Relaxed structures from a DFT study of these cases:
- bis(ethylbenzene)molybdenum adsorbed on a full inhibitor layer of ethanol (bound by EtOH + OH* → C2H5O* + H2O; 5.4 per nm²) on amorphous Al2O3 with 7.2 OH per nm²
- the reaction [C2H5O]* + Mo(PhEt)2 → [C2H5O]Mo(PhEt)* + PhEt (Mo(PhEt)2 = bis(ethylbenzene)molybdenum) at a full inhibitor layer of ethanol (bound by EtOH + OH* → C2H5O* + H2O; 5.4 per nm²) on amorphous Al2O3 with 7.2 OH per nm²
- the reaction O-H* + Mo(PhEt)2 → O-Mo(PhEt)(PhEt·H)* (Mo(PhEt)2 = bis(ethylbenzene)molybdenum) at a full inhibitor layer of ethanol (bound by EtOH + OH* → C2H5O* + H2O; 5.4 per nm²) on amorphous Al2O3 with 7.2 OH per nm²
- bis(ethylbenzene)molybdenum adsorbed on a full inhibitor layer of ethanol (bound by EtOH + OH* → C2H5O* + H2O; 5.4 per nm²), less one molecule per cell, on amorphous Al2O3 with 7.2 OH per nm²
- the reaction O-H* + Mo(PhEt)2 → O-Mo(PhEt)(PhEt·H)* (Mo(PhEt)2 = bis(ethylbenzene)molybdenum) at a full inhibitor layer of ethanol (bound by EtOH + OH* → C2H5O* + H2O; 5.4 per nm²), less one molecule per cell, on amorphous Al2O3 with 7.2 OH per nm²
- the reaction [C2H5O]* + Mo(PhEt)2 → [C2H5O]Mo(PhEt)* + PhEt (Mo(PhEt)2 = bis(ethylbenzene)molybdenum) at a full inhibitor layer of ethanol (bound by EtOH + OH* → C2H5O* + H2O; 5.4 per nm²), less one molecule per cell, on amorphous Al2O3 with 7.2 OH per nm²

They can include metastable forms and reference structures, such as a clean host or a free molecule. Learned potentials proposed many of the starting structures, and made any amorphous part.

A slab (Al36C28H58MoO61), relaxed in r2SCAN+rVV10 with the first 52 atoms held:
184
Lattice="10.3634 0 0 -0.0736 10.699 0 0 0 35" pbc="T T F"
H 0.559 4.656 6
H 9.607 0.713 6.199
H 5.632 10.403 6.731
O 0.467 5.129 6.829
O 9.748 10.666 6.761
H 9.216 6.821 7.071
O 5.081 10.394 7.52
H 5.85 3.325 7.611
H 1.074 0.032 7.696
O 8.667 6.339 7.703
O 9.895 2.857 7.856
O 7.309 9.059 7.923
O 7.394 1.112 8.008
O 5.21 2.731 8.013
O 2.407 3.369 8.13
Al 9.449 4.684 8.081
Al 1.776 5.05 8.104
O 2.843 6.349 8.106
Al 8.641 10.293 8.097
O 1.708 0.529 8.281
Al 1.059 2.227 8.485
Al 5.694 1.061 8.626
O 7.882 4.029 8.639
O 9.609 8.793 8.656
Al 8.473 2.212 8.85
Al 5.698 9.097 8.78
Al 8.071 7.672 8.858
O 3.776 9.044 9.201
Al 3.864 3.176 9.336
O 0.419 4.942 9.326
O 9.387 0.712 9.424
Al 3.141 7.388 9.432
O 4.031 1.361 9.509
O 6.329 7.542 9.528
Al 2.936 10.63 9.5
O 5.972 10.427 9.972
Al 6.879 4.149 10.114
O 0.801 2.328 10.245
O 5.134 4.168 10.174
Al 10.305 8.272 10.16
O 1.593 7.613 10.329
O 9.011 7.104 10.36
O 7.605 2.534 10.503
O 2.728 4.054 10.619
Al 0.226 0.58 10.739
O 4.096 6.629 10.674
Al 0.954 4.024 10.781
O 1.936 10.629 10.955
O 7.274 5.504 11.122
Al 5.875 6.843 11.183
O 9.971 9.604 11.252
Al 4.009 4.947 11.604
Al 5.877 10.111 11.637
Al 8.893 5.924 11.7
O 10.087 4.572 11.964
Al 7.996 1.815 12.095
Al 2.004 7.278 12.083
O 9.712 1.302 12.2
O 6.37 8.454 12.21
O 4.38 10.564 12.479
O 6.864 0.541 12.6
O 2.491 5.644 12.592
O 5.239 5.963 12.613
O 0.309 7.454 12.692
Al 2.549 10.426 12.695
O 4.475 3.582 12.762
Al 10.106 9.158 12.908
O 7.559 3.121 13.149
O 2.751 8.551 13.051
O 2.28 1.485 13.307
O 8.654 5.955 13.504
O 0.894 10.264 13.534
Al 0.347 1.245 13.729
Al 3.5 2.569 13.789
Al 5.984 3.367 13.777
Al 9.754 4.375 13.851
Al 7.092 8.541 13.898
Al 5.38 0.264 14.003
O 8.838 8.614 13.967
Al 2.294 5.422 14.33
Al 5.143 6.184 14.31
O 0.152 2.883 14.356
O 5.05 1.928 14.489
Al 9.976 7.073 14.456
O 0.6 5.538 14.59
O 6.515 7.156 14.788
O 6.592 10.002 14.826
O 2.923 3.848 14.938
O 6.014 4.741 14.913
O 3.517 6.634 14.861
Al 2.835 8.385 14.913
O 3.824 10.071 14.853
O 9.381 0.822 14.955
Al 7.642 5.637 15.051
O 1.003 8.076 15.198
O 8.62 4.176 15.323
Al 8.036 0.034 15.749
Al 9.218 2.532 15.713
H 3.689 10.286 15.788
O 8.885 6.724 15.913
H 0.914 8.275 16.141
O 7.563 1.716 16.273
C 2.709 3.455 16.341
H 3.364 2.594 16.516
H 1.668 3.152 16.459
H 5.997 2.975 16.71
O 2.95 8.583 16.692
H 5.001 8.845 16.95
H 5.208 0.655 17.142
H 4.105 4.904 17.132
H 2.416 5.453 17.137
O 8.311 9.688 17.067
C 6.645 2.258 17.224
O 10.142 2.592 17.192
H 9.863 5.392 17.162
C 9.306 6.334 17.225
C 3.07 4.585 17.272
C 4.128 8.363 17.425
H 4.369 7.287 17.455
H 9.968 7.108 17.624
H 10.209 9.071 17.596
H 10.022 0.098 17.709
H 7.445 5.369 17.735
C 5.823 1.174 17.883
C 9.457 9.829 17.872
H 7.215 2.815 17.973
C 8.08 6.191 18.095
H 7.499 7.116 18.081
H 2.95 4.246 18.304
H 6.458 0.429 18.366
C 9.783 2.537 18.537
H 5.153 1.6 18.635
H 9.007 1.775 18.717
C 3.985 8.885 18.84
H 3.745 9.951 18.831
H 9.351 3.498 18.868
H 1.077 1.266 19.079
H 5.259 3.875 19.052
H 8.339 5.949 19.127
H 1.382 2.994 19.303
C 9.117 9.651 19.34
C 0.627 2.209 19.399
H 3.18 8.365 19.367
H 4.918 8.743 19.391
H 8.665 8.672 19.513
H 4.369 6.154 19.568
H 8.403 10.413 19.664
C 5.706 4.462 19.844
H 10.013 9.736 19.959
C 5.203 5.755 20.131
H 7.161 2.941 20.379
H 0.352 2.124 20.454
C 6.785 3.937 20.595
H 3.557 1.499 20.736
H 10.024 4.527 20.885
H 4.998 10.311 21.083
C 5.794 6.521 21.167
H 6.008 1.092 21.331
H 2.333 3.481 21.377
H 5.403 7.504 21.404
C 5.186 0.488 21.722
C 7.368 4.683 21.654
C 3.894 1.292 21.757
C 9.863 4.742 21.944
C 6.865 5.985 21.922
Mo 5.129 4.525 22.046
H 9.868 5.828 22.067
H 3.102 0.681 22.212
C 3.043 3.636 22.182
H 8.56 3.059 22.341
C 8.538 4.15 22.428
C 3.967 2.603 22.498
H 0.337 4.33 22.507
H 2.34 5.643 22.621
H 5.471 0.134 22.714
H 7.296 6.564 22.732
C 3.042 4.863 22.891
H 8.405 4.38 23.49
C 4.886 2.828 23.558
H 5.607 2.063 23.818
C 3.979 5.079 23.929
C 4.897 4.054 24.265
H 3.999 6.025 24.457
H 5.618 4.212 25.058

A slab (Al36C28H58MoO61), relaxed in r2SCAN+rVV10 with the first 52 atoms held:
184
Lattice="10.3634 0 0 -0.0736 10.699 0 0 0 35" pbc="T T F"
H 0.559 4.656 6
H 9.607 0.713 6.199
H 5.632 10.403 6.731
O 0.467 5.129 6.829
O 9.748 10.666 6.761
H 9.216 6.821 7.071
O 5.081 10.394 7.52
H 5.85 3.325 7.611
H 1.074 0.032 7.696
O 8.667 6.339 7.703
O 9.895 2.857 7.856
O 7.309 9.059 7.923
O 7.394 1.112 8.008
O 5.21 2.731 8.013
O 2.407 3.369 8.13
Al 9.449 4.684 8.081
Al 1.776 5.05 8.104
O 2.843 6.349 8.106
Al 8.641 10.293 8.097
O 1.708 0.529 8.281
Al 1.059 2.227 8.485
Al 5.694 1.061 8.626
O 7.882 4.029 8.639
O 9.609 8.793 8.656
Al 8.473 2.212 8.85
Al 5.698 9.097 8.78
Al 8.071 7.672 8.858
O 3.776 9.044 9.201
Al 3.864 3.176 9.336
O 0.419 4.942 9.326
O 9.387 0.712 9.424
Al 3.141 7.388 9.432
O 4.031 1.361 9.509
O 6.329 7.542 9.528
Al 2.936 10.63 9.5
O 5.972 10.427 9.972
Al 6.879 4.149 10.114
O 0.801 2.328 10.245
O 5.134 4.168 10.174
Al 10.305 8.272 10.16
O 1.593 7.613 10.329
O 9.011 7.104 10.36
O 7.605 2.534 10.503
O 2.728 4.054 10.619
Al 0.226 0.58 10.739
O 4.096 6.629 10.674
Al 0.954 4.024 10.781
O 1.936 10.629 10.955
O 7.274 5.504 11.122
Al 5.875 6.843 11.183
O 9.971 9.604 11.252
Al 4.009 4.947 11.604
Al 5.877 10.111 11.637
Al 8.893 5.922 11.699
O 10.088 4.571 11.963
Al 7.996 1.815 12.095
Al 2.007 7.28 12.083
O 9.711 1.298 12.203
O 6.369 8.455 12.211
O 4.379 10.563 12.479
O 6.861 0.544 12.596
O 2.492 5.645 12.59
O 5.239 5.964 12.614
O 0.313 7.457 12.694
Al 2.548 10.426 12.696
O 4.475 3.584 12.761
Al 10.105 9.159 12.908
O 7.561 3.123 13.149
O 2.753 8.551 13.055
O 2.28 1.484 13.31
O 8.657 5.954 13.502
O 0.894 10.262 13.536
Al 0.344 1.241 13.735
Al 3.5 2.57 13.789
Al 5.985 3.367 13.776
Al 9.754 4.374 13.85
Al 7.094 8.543 13.898
Al 5.379 0.265 14.001
O 8.84 8.612 13.968
Al 2.297 5.422 14.327
Al 5.146 6.185 14.311
O 0.146 2.879 14.355
O 5.051 1.93 14.486
Al 9.982 7.074 14.453
O 0.603 5.537 14.588
O 6.52 7.156 14.788
O 6.592 10.005 14.819
O 2.923 3.849 14.936
O 6.019 4.743 14.911
O 3.519 6.631 14.863
Al 2.841 8.384 14.921
O 3.828 10.069 14.856
O 9.381 0.814 14.969
Al 7.647 5.639 15.048
O 1.006 8.08 15.207
O 8.619 4.177 15.324
Al 9.218 2.531 15.717
Al 8.024 0.036 15.76
H 3.709 10.268 15.797
O 8.896 6.72 15.913
H 0.912 8.283 16.148
O 7.561 1.723 16.275
C 2.706 3.453 16.339
H 3.224 2.497 16.467
H 1.638 3.295 16.49
O 2.971 8.575 16.699
H 6.126 3.108 16.757
H 5.029 0.898 16.938
H 5.019 8.859 16.969
H 4.331 4.675 17.066
H 9.872 5.352 17.125
O 8.221 9.681 17.087
C 6.655 2.276 17.23
O 10.151 2.6 17.183
H 2.735 5.437 17.217
C 9.374 6.325 17.203
C 3.276 4.488 17.278
H 4.405 7.28 17.437
C 4.152 8.354 17.431
H 10.109 7.062 17.542
C 5.674 1.25 17.746
H 9.912 0.049 17.833
H 7.51 5.472 17.862
H 9.951 9.003 17.974
C 9.247 9.846 18.038
H 7.238 2.686 18.061
H 7.665 7.224 18.135
H 6.185 0.387 18.178
C 8.203 6.274 18.153
H 3.193 4.125 18.305
H 5.038 1.7 18.513
C 9.872 2.573 18.547
H 9.056 1.871 18.78
H 9.534 3.565 18.898
C 3.998 8.837 18.859
H 3.756 9.904 18.88
H 1.093 1.18 18.996
H 1.546 2.879 19.17
H 8.521 6.06 19.175
C 0.741 2.159 19.331
H 5.149 5.479 19.412
H 3.186 8.301 19.358
H 4.922 8.681 19.422
C 8.686 9.899 19.449
H 8.075 0.045 19.562
H 8.132 8.986 19.677
H 7.011 3.856 19.843
H 9.489 10.011 20.182
H 3.694 2.046 20.382
H 0.537 2.107 20.403
C 5.619 5.435 20.389
C 6.677 4.522 20.632
H 5.774 0.794 20.728
H 9.984 4.649 21.144
H 2.188 3.881 21.165
H 4.364 6.986 21.248
C 3.776 2.417 21.399
H 8.427 2.703 21.415
C 5.179 6.294 21.424
H 4.023 9.915 21.741
C 5.645 0.739 21.813
C 2.912 3.449 21.843
C 7.296 4.442 21.905
H 5.663 9.264 21.866
C 9.786 4.228 22.134
C 8.439 3.504 22.161
Mo 5.05 4.14 22.177
C 5.004 10.069 22.196
H 6.637 0.863 22.256
C 4.756 1.863 22.264
H 0.236 3.548 22.385
C 5.793 6.232 22.698
H 9.795 5.05 22.853
C 6.839 5.307 22.937
H 8.303 3.03 23.138
C 3.009 3.931 23.171
H 4.886 9.991 23.279
H 2.358 4.73 23.507
H 5.445 6.877 23.497
C 4.849 2.365 23.588
H 7.294 5.248 23.92
C 3.982 3.391 24.044
H 5.611 1.97 24.252
H 4.079 3.774 25.053

A slab (Al36C28H58MoO61), relaxed in r2SCAN+rVV10 with the first 52 atoms held:
184
Lattice="10.3634 0 0 -0.0736 10.699 0 0 0 35" pbc="T T F"
H 0.559 4.656 6
H 9.607 0.713 6.199
H 5.632 10.403 6.731
O 0.467 5.129 6.829
O 9.748 10.666 6.761
H 9.216 6.821 7.071
O 5.081 10.394 7.52
H 5.85 3.325 7.611
H 1.074 0.032 7.696
O 8.667 6.339 7.703
O 9.895 2.857 7.856
O 7.309 9.059 7.923
O 7.394 1.112 8.008
O 5.21 2.731 8.013
O 2.407 3.369 8.13
Al 9.449 4.684 8.081
Al 1.776 5.05 8.104
O 2.843 6.349 8.106
Al 8.641 10.293 8.097
O 1.708 0.529 8.281
Al 1.059 2.227 8.485
Al 5.694 1.061 8.626
O 7.882 4.029 8.639
O 9.609 8.793 8.656
Al 8.473 2.212 8.85
Al 5.698 9.097 8.78
Al 8.071 7.672 8.858
O 3.776 9.044 9.201
Al 3.864 3.176 9.336
O 0.419 4.942 9.326
O 9.387 0.712 9.424
Al 3.141 7.388 9.432
O 4.031 1.361 9.509
O 6.329 7.542 9.528
Al 2.936 10.63 9.5
O 5.972 10.427 9.972
Al 6.879 4.149 10.114
O 0.801 2.328 10.245
O 5.134 4.168 10.174
Al 10.305 8.272 10.16
O 1.593 7.613 10.329
O 9.011 7.104 10.36
O 7.605 2.534 10.503
O 2.728 4.054 10.619
Al 0.226 0.58 10.739
O 4.096 6.629 10.674
Al 0.954 4.024 10.781
O 1.936 10.629 10.955
O 7.274 5.504 11.122
Al 5.875 6.843 11.183
O 9.971 9.604 11.252
Al 4.009 4.947 11.604
Al 5.878 10.115 11.64
Al 8.895 5.926 11.702
O 10.085 4.572 11.963
Al 8 1.817 12.097
Al 2.002 7.278 12.082
O 9.716 1.299 12.197
O 6.369 8.453 12.205
O 4.38 10.559 12.488
O 6.865 0.547 12.596
O 2.489 5.645 12.586
O 5.228 5.972 12.621
O 0.3 7.441 12.679
Al 2.55 10.415 12.685
O 4.492 3.585 12.762
Al 10.111 9.15 12.904
O 2.751 8.543 13.062
O 7.582 3.12 13.171
O 2.283 1.474 13.296
O 8.644 5.942 13.51
O 0.9 10.255 13.531
Al 0.36 1.244 13.719
Al 3.512 2.553 13.763
Al 5.996 3.349 13.795
Al 9.734 4.371 13.851
Al 7.089 8.522 13.892
Al 5.385 0.242 14.022
O 8.837 8.612 13.957
O 0.138 2.881 14.339
Al 2.28 5.411 14.316
Al 5.127 6.17 14.323
O 5.049 1.916 14.478
Al 9.966 7.07 14.453
O 0.591 5.541 14.591
O 6.498 7.146 14.787
O 6.623 9.988 14.816
O 2.872 3.816 14.889
O 6.013 4.728 14.922
O 3.492 6.612 14.895
Al 2.848 8.386 14.933
O 3.892 10.025 14.882
O 9.423 0.807 14.958
Al 7.632 5.628 15.063
O 0.985 8.079 15.2
O 8.633 4.179 15.366
Al 9.217 2.513 15.712
Al 8.005 10.696 15.728
O 8.849 6.757 15.887
H 3.911 10.09 15.856
H 0.747 8.605 15.974
O 7.55 1.669 16.232
H 2.476 2.26 16.205
C 2.465 3.355 16.223
H 1.43 3.65 16.376
O 3.049 8.707 16.68
H 4.935 1.267 16.868
H 4.435 3.646 17.015
O 8.372 9.671 17.058
O 10.064 2.449 17.236
H 6.585 3.09 17.33
C 3.405 3.906 17.26
H 3.331 4.995 17.32
H 9.861 5.675 17.318
C 9.201 6.545 17.251
C 6.868 2.036 17.429
H 9.74 7.422 17.612
C 5.653 1.17 17.683
H 7.394 5.452 17.704
H 1.999 7.229 17.684
H -0.064 9.324 17.736
H 5.941 0.119 17.789
H 3.761 7.147 17.816
C 2.912 7.848 17.773
H 9.828 0.286 17.894
H 7.287 7.218 17.946
C 7.935 6.345 18.05
C 9.415 9.945 17.971
H 3.157 3.491 18.241
H 7.567 1.956 18.271
H 0.525 3.992 18.328
C 10.074 3.244 18.378
H 9.144 3.827 18.478
H 5.163 1.485 18.608
H 5.45 4.024 18.932
H 2.021 9.344 19.049
H 8.143 6.182 19.109
C 2.862 8.645 19.065
H 3.783 9.222 19.179
C 8.974 9.644 19.391
H 0.822 1.808 19.544
H 8.676 8.599 19.496
C 10.275 2.407 19.631
H 8.114 10.265 19.655
H 9.439 1.72 19.784
C 5.665 4.49 19.883
H 3.84 5.666 19.903
H 2.755 7.99 19.933
H 9.779 9.85 20.101
H 7.538 3.423 20.169
C 4.755 5.423 20.431
H 6.027 0.547 20.484
H -0.004 3.046 20.513
H 3.673 1.397 20.568
C 6.847 4.149 20.586
H 9.706 5.297 20.978
C 3.918 1.841 21.529
H 6.193 8.977 21.469
C 6.034 0.44 21.572
H 2.123 3.063 21.599
H 4.519 9.517 21.624
C 5.032 6.017 21.687
C 7.145 4.749 21.839
H 7.062 0.627 21.899
C 5.544 9.714 21.945
Mo 5.084 3.756 21.955
C 3.034 2.783 22.115
C 9.56 5.386 22.057
H 4.333 6.723 22.122
C 5.127 1.474 22.177
H 8.724 3.411 22.338
H 9.312 6.427 22.272
C 6.225 5.684 22.378
C 8.444 4.451 22.532
H 0.145 5.152 22.546
H 5.589 9.564 23.026
H 6.432 6.135 23.344
C 5.428 2.063 23.434
C 3.343 3.355 23.373
H 8.312 4.549 23.613
H 2.673 4.078 23.822
H 6.355 1.801 23.933
C 4.541 2.993 24.034
H 4.791 3.442 24.988

A slab (Al36C12H38O61), relaxed in r2SCAN+rVV10 with the first 52 atoms held:
147
Lattice="10.3634 0 0 -0.0736 10.699 0 0 0 27.5" pbc="T T F"
H 0.559 4.656 6
H 9.607 0.713 6.199
H 5.632 10.403 6.731
O 0.467 5.129 6.829
O 9.748 10.666 6.761
H 9.216 6.821 7.071
O 5.081 10.394 7.52
H 5.85 3.325 7.611
H 1.074 0.032 7.696
O 8.667 6.339 7.703
O 9.895 2.857 7.856
O 7.309 9.059 7.923
O 7.394 1.112 8.008
O 5.21 2.731 8.013
O 2.407 3.369 8.13
Al 9.449 4.684 8.081
Al 1.776 5.05 8.104
O 2.843 6.349 8.106
Al 8.641 10.293 8.097
O 1.708 0.529 8.281
Al 1.059 2.227 8.485
Al 5.694 1.061 8.626
O 7.882 4.029 8.639
O 9.609 8.793 8.656
Al 8.473 2.212 8.85
Al 5.698 9.097 8.78
Al 8.071 7.672 8.858
O 3.776 9.044 9.201
Al 3.864 3.176 9.336
O 0.419 4.942 9.326
O 9.387 0.712 9.424
Al 3.141 7.388 9.432
O 4.031 1.361 9.509
O 6.329 7.542 9.528
Al 2.936 10.63 9.5
O 5.972 10.427 9.972
Al 6.879 4.149 10.114
O 0.801 2.328 10.245
O 5.134 4.168 10.174
Al 10.305 8.272 10.16
O 1.593 7.613 10.329
O 9.011 7.104 10.36
O 7.605 2.534 10.503
O 2.728 4.054 10.619
Al 0.226 0.58 10.739
O 4.096 6.629 10.674
Al 0.954 4.024 10.781
O 1.936 10.629 10.955
O 7.274 5.504 11.122
Al 5.875 6.843 11.183
O 9.971 9.604 11.252
Al 4.009 4.947 11.604
Al 5.878 10.115 11.64
Al 8.896 5.926 11.701
O 10.086 4.573 11.964
Al 8 1.817 12.097
Al 2.002 7.276 12.082
O 9.716 1.301 12.196
O 6.371 8.454 12.204
O 4.38 10.56 12.488
O 6.866 0.547 12.596
O 2.49 5.643 12.589
O 5.227 5.971 12.62
O 0.299 7.439 12.678
Al 2.55 10.417 12.685
O 4.494 3.583 12.761
Al 10.113 9.149 12.904
O 2.748 8.544 13.061
O 7.581 3.12 13.171
O 2.285 1.475 13.295
O 8.645 5.942 13.51
O 0.899 10.258 13.53
Al 0.361 1.248 13.716
Al 3.515 2.554 13.765
Al 5.995 3.348 13.796
Al 9.739 4.372 13.852
Al 7.089 8.524 13.891
Al 5.384 0.243 14.023
O 8.837 8.611 13.955
O 0.146 2.885 14.339
Al 2.281 5.41 14.32
Al 5.126 6.172 14.321
O 5.051 1.916 14.482
Al 9.962 7.071 14.454
O 0.591 5.544 14.595
O 6.497 7.147 14.784
O 6.624 9.99 14.816
O 2.887 3.82 14.897
O 6.013 4.73 14.92
O 3.491 6.615 14.894
Al 2.844 8.388 14.931
O 3.893 10.023 14.883
O 9.419 0.816 14.951
Al 7.631 5.626 15.057
O 0.98 8.083 15.196
O 8.635 4.179 15.363
Al 8.08 0.002 15.725
Al 9.22 2.516 15.714
O 8.842 6.755 15.89
H 3.909 10.09 15.857
H 0.741 8.619 15.963
O 7.554 1.669 16.25
H 2.552 2.259 16.223
C 2.507 3.353 16.237
H 1.465 3.616 16.397
O 3.038 8.705 16.679
H 4.952 1.209 16.956
H 4.475 3.676 17.047
O 8.392 9.663 17.04
O 10.078 2.453 17.232
C 9.201 6.528 17.249
C 3.438 3.933 17.268
H 3.352 5.021 17.306
H 9.861 5.659 17.303
H 6.573 3.045 17.406
C 6.893 1.999 17.471
H 1.962 7.209 17.624
H 9.74 7.402 17.618
C 5.711 1.089 17.731
H 7.394 5.432 17.703
H -0.044 9.317 17.714
H 6.031 0.043 17.761
H 3.716 7.134 17.818
C 2.866 7.832 17.756
H 9.857 0.284 17.855
C 9.439 9.946 17.945
H 7.296 7.195 17.972
C 7.94 6.318 18.058
H 7.615 1.921 18.293
H 3.177 3.536 18.252
H 0.514 4.037 18.28
C 10.093 3.263 18.364
H 9.145 3.812 18.483
H 5.254 1.329 18.694
H 1.915 9.294 19.027
H 8.169 6.144 19.111
C 2.763 8.607 19.057
H 3.67 9.195 19.211
C 9.004 9.664 19.37
H 0.919 1.88 19.515
H 8.703 8.623 19.488
C -0.006 2.452 19.621
H 8.148 10.292 19.632
H 9.548 1.745 19.807
H 2.637 7.935 19.909
H 9.813 9.875 20.073
H 0.086 3.106 20.492

A slab (Al36C12H38O61), relaxed in r2SCAN+rVV10 with the first 52 atoms held:
147
Lattice="10.3634 0 0 -0.0736 10.699 0 0 0 27.5" pbc="T T F"
H 0.559 4.656 6
H 9.607 0.713 6.199
H 5.632 10.403 6.731
O 0.467 5.129 6.829
O 9.748 10.666 6.761
H 9.216 6.821 7.071
O 5.081 10.394 7.52
H 5.85 3.325 7.611
H 1.074 0.032 7.696
O 8.667 6.339 7.703
O 9.895 2.857 7.856
O 7.309 9.059 7.923
O 7.394 1.112 8.008
O 5.21 2.731 8.013
O 2.407 3.369 8.13
Al 9.449 4.684 8.081
Al 1.776 5.05 8.104
O 2.843 6.349 8.106
Al 8.641 10.293 8.097
O 1.708 0.529 8.281
Al 1.059 2.227 8.485
Al 5.694 1.061 8.626
O 7.882 4.029 8.639
O 9.609 8.793 8.656
Al 8.473 2.212 8.85
Al 5.698 9.097 8.78
Al 8.071 7.672 8.858
O 3.776 9.044 9.201
Al 3.864 3.176 9.336
O 0.419 4.942 9.326
O 9.387 0.712 9.424
Al 3.141 7.388 9.432
O 4.031 1.361 9.509
O 6.329 7.542 9.528
Al 2.936 10.63 9.5
O 5.972 10.427 9.972
Al 6.879 4.149 10.114
O 0.801 2.328 10.245
O 5.134 4.168 10.174
Al 10.305 8.272 10.16
O 1.593 7.613 10.329
O 9.011 7.104 10.36
O 7.605 2.534 10.503
O 2.728 4.054 10.619
Al 0.226 0.58 10.739
O 4.096 6.629 10.674
Al 0.954 4.024 10.781
O 1.936 10.629 10.955
O 7.274 5.504 11.122
Al 5.875 6.843 11.183
O 9.971 9.604 11.252
Al 4.009 4.947 11.604
Al 5.877 10.111 11.638
Al 8.894 5.924 11.7
O 10.087 4.572 11.964
Al 7.997 1.814 12.095
Al 2.004 7.278 12.084
O 9.714 1.302 12.2
O 6.37 8.454 12.211
O 4.381 10.562 12.484
O 6.866 0.538 12.6
O 2.489 5.643 12.592
O 5.238 5.962 12.613
O 0.309 7.453 12.692
Al 2.548 10.424 12.694
O 4.478 3.579 12.757
Al 10.107 9.157 12.908
O 7.561 3.121 13.148
O 2.751 8.55 13.054
O 2.282 1.482 13.305
O 8.654 5.956 13.504
O 0.893 10.264 13.535
Al 0.348 1.247 13.73
Al 3.503 2.566 13.784
Al 5.984 3.365 13.773
Al 9.753 4.376 13.851
Al 7.093 8.541 13.899
Al 5.383 0.26 14.008
O 8.838 8.613 13.967
Al 2.291 5.418 14.33
Al 5.139 6.182 14.309
O 0.155 2.886 14.355
O 5.052 1.926 14.485
Al 9.975 7.074 14.46
O 0.598 5.539 14.594
O 6.511 7.155 14.785
O 6.599 10.002 14.832
O 2.922 3.843 14.931
O 6.014 4.739 14.908
O 3.514 6.628 14.864
Al 2.839 8.38 14.919
O 3.835 10.06 14.862
O 9.382 0.83 14.955
Al 7.638 5.636 15.042
O 1.003 8.075 15.199
O 8.616 4.177 15.322
Al 9.219 2.537 15.717
Al 8.045 0.034 15.754
H 3.712 10.26 15.803
O 8.872 6.726 15.913
H 0.914 8.276 16.142
O 7.567 1.712 16.287
C 2.718 3.433 16.331
H 3.295 2.512 16.463
H 1.659 3.216 16.476
H 5.993 2.964 16.706
O 2.954 8.574 16.698
H 5.189 0.64 17.077
H 4.261 4.743 17.085
H 4.99 8.834 17.052
O 8.358 9.69 17.064
C 6.626 2.239 17.224
O 10.142 2.612 17.195
H 2.623 5.418 17.198
H 9.839 5.419 17.194
C 9.27 6.355 17.235
C 3.214 4.5 17.274
H 4.349 7.244 17.443
C 4.104 8.318 17.465
H 10.294 9.133 17.527
H 9.911 7.142 17.641
H 10.052 0.147 17.678
H 7.405 5.38 17.718
C 5.783 1.146 17.842
C 9.524 9.859 17.837
H 7.175 2.775 18.003
C 8.028 6.207 18.087
H 7.447 7.13 18.059
H 6.404 0.395 18.334
H 3.123 4.134 18.298
C 9.756 2.6 18.535
H 5.094 1.568 18.577
H 9.034 1.792 18.737
H 9.249 3.543 18.807
C 3.89 8.754 18.901
H 3.66 9.822 18.944
H 8.284 5.973 19.122
H 1.127 1.494 19.175
H 1.289 3.251 19.326
H 3.05 8.211 19.339
C 9.233 9.646 19.31
C 0.598 2.413 19.439
H 4.782 8.568 19.504
H 8.827 8.647 19.48
H 8.498 10.373 19.664
H 10.143 9.759 19.905
H 0.298 2.354 20.488
